Relaxed structures from a DFT study of C on O's site next to interstitial Na in SiO2 (P3221)

They can include metastable forms, forms that only their symmetry keeps from distorting, and reference structures, such as a clean host or a free molecule. Many lattices were held, and may come from another functional. Learned potentials proposed many of the starting structures, and made any amorphous part.

A supercell with the defect (1 C, 1 Na, 95 O and 48 Si atoms, charge -1), relaxed in r2SCAN:
145
Lattice="-12.2981 4.2602 0 -2.4596 -12.7805 0 7.3788 4.2602 10.8321" pbc="T T T"
Si -8.57 -6.217 0.031
Si -6.083 -1.991 0.004
Si -1.189 -1.995 0.017
Si -8.579 2.282 0.014
O -4.716 -10.598 0.464
O -2.176 -6.001 0.639
O -7.119 2.574 0.631
O -12.105 -6.026 0.69
O -7.133 -5.95 0.719
O -9.594 -1.776 0.651
O -4.638 -1.815 0.679
O -11.986 2.302 0.677
Si -1.31 0.854 0.811
O -2.266 -11.241 0.906
O -4.731 1.638 1.025
O -9.611 -6.741 1.146
O -4.653 -6.715 1.088
O -12.051 -2.561 1.143
O -7.123 -2.519 1.127
Na -3.691 -8.857 1.179
O -2.155 -2.69 1.169
O -9.502 1.752 1.225
Si -1.202 -6.563 1.82
Si -11.063 -6.527 1.819
Si -6.088 -6.497 1.822
Si -8.572 -2.286 1.795
Si -3.586 -2.329 1.806
Si -6.121 1.978 1.755
Si -10.98 1.928 1.855
O -1.567 0.391 2.348
O -6.556 -7.928 2.392
O -1.805 -7.929 2.415
O -9.092 -3.674 2.431
O -6.695 0.623 2.41
O -11.546 -7.926 2.454
O -4.158 -3.703 2.454
O -11.416 0.531 2.534
O -5.945 3.076 2.924
O -5.973 -5.457 3.045
O -10.973 -5.41 2.984
O -1.088 -5.433 2.969
O -8.487 -1.187 2.98
O -3.516 -1.22 2.99
O 1.344 -1.172 2.992
O -3.715 -9.595 3.218
Si -2.539 -0.037 3.535
Si -7.484 -8.55 3.567
Si -10.015 -4.278 3.617
Si -0.165 -4.288 3.625
Si -7.573 -0.015 3.605
Si -10.029 4.249 3.627
Si -2.694 -8.543 3.711
Si -5.075 -4.257 3.654
O -3.466 1.139 4.15
O -8.434 -7.393 4.175
O -6.048 -3.099 4.22
O -1.09 -3.099 4.204
O -3.394 -7.185 4.3
O -10.921 -3.116 4.271
O -8.523 1.105 4.272
O 1.379 1.158 4.275
O -1.591 -9.046 4.819
O -9.056 -4.914 4.751
O 0.692 -4.891 4.847
O -6.588 -0.598 4.751
O -1.635 -0.592 4.766
O -9.073 3.621 4.777
O -4.118 3.635 4.755
O -4.162 -4.77 4.885
Si -3.548 2.237 5.331
Si -8.516 -6.304 5.371
Si 1.28 -6.263 5.442
Si -6.088 -1.991 5.399
Si -1.124 -1.985 5.377
Si -8.543 2.244 5.421
Si 1.329 2.314 5.41
Si -3.561 -6.148 5.491
O -7.054 -6.074 6.009
O 0.343 -1.793 6.028
O -9.549 -1.681 6.025
O -7.061 2.462 6.015
O 2.809 2.516 6.033
O -4.628 -1.798 6.06
O -2.152 2.496 6.084
O -2.135 -5.861 6.186
O -7.106 -2.481 6.55
O -4.593 1.707 6.472
O -7.055 5.942 6.521
O 0.297 -6.781 6.61
O -4.576 -6.733 6.613
O -2.119 -2.477 6.55
O 2.791 -2.494 6.631
O 0.338 1.806 6.595
Si -6.057 -6.51 7.206
Si -3.58 -2.279 7.193
Si 1.311 -2.263 7.231
Si -8.572 -2.245 7.187
Si -6.02 1.991 7.16
Si -1.131 2.009 7.226
Si 3.801 1.983 7.189
Si -1.137 -6.493 7.287
O 3.13 -7.872 7.756
O -4.011 -3.698 7.835
O 3.215 0.594 7.783
O -1.717 -7.875 7.879
O 0.794 -3.637 7.897
O -6.547 0.631 7.872
O -1.643 0.615 7.867
O -4.092 4.907 7.903
O 3.831 -5.372 8.349
O -6.026 -5.331 8.309
O -5.958 3.13 8.303
O -3.524 -1.154 8.36
O 1.343 -1.131 8.39
O 3.902 3.044 8.385
O -1.088 3.111 8.413
O -1.048 -5.41 8.487
Si 2.275 -8.487 9.031
Si -5.047 -4.234 8.956
Si -7.531 0.028 8.993
Si -2.616 0.013 9.006
Si 2.282 0.046 8.974
Si -5.089 4.292 9.02
Si -0.17 4.274 9.05
Si -0.131 -4.232 9.081
O 1.136 -7.327 9.386
O -5.894 -2.961 9.458
O -3.576 1.151 9.631
O 1.357 1.191 9.625
O -6.055 5.421 9.626
O -1.061 -3.069 9.698
O 3.827 -3.087 9.664
O -1.12 5.413 9.691
O 3.241 -0.544 10.143
O -4.238 -4.873 10.204
O -6.706 -0.602 10.246
O -1.708 -0.58 10.208
O -4.201 3.634 10.208
O 0.774 3.67 10.22
O 0.798 -4.844 10.26
C 5.709 3.892 10.431
Si 1.17 -6.37 10.682
Si -6.119 -2.036 10.759
Si 3.763 -1.909 10.785
Si -3.671 2.245 10.826
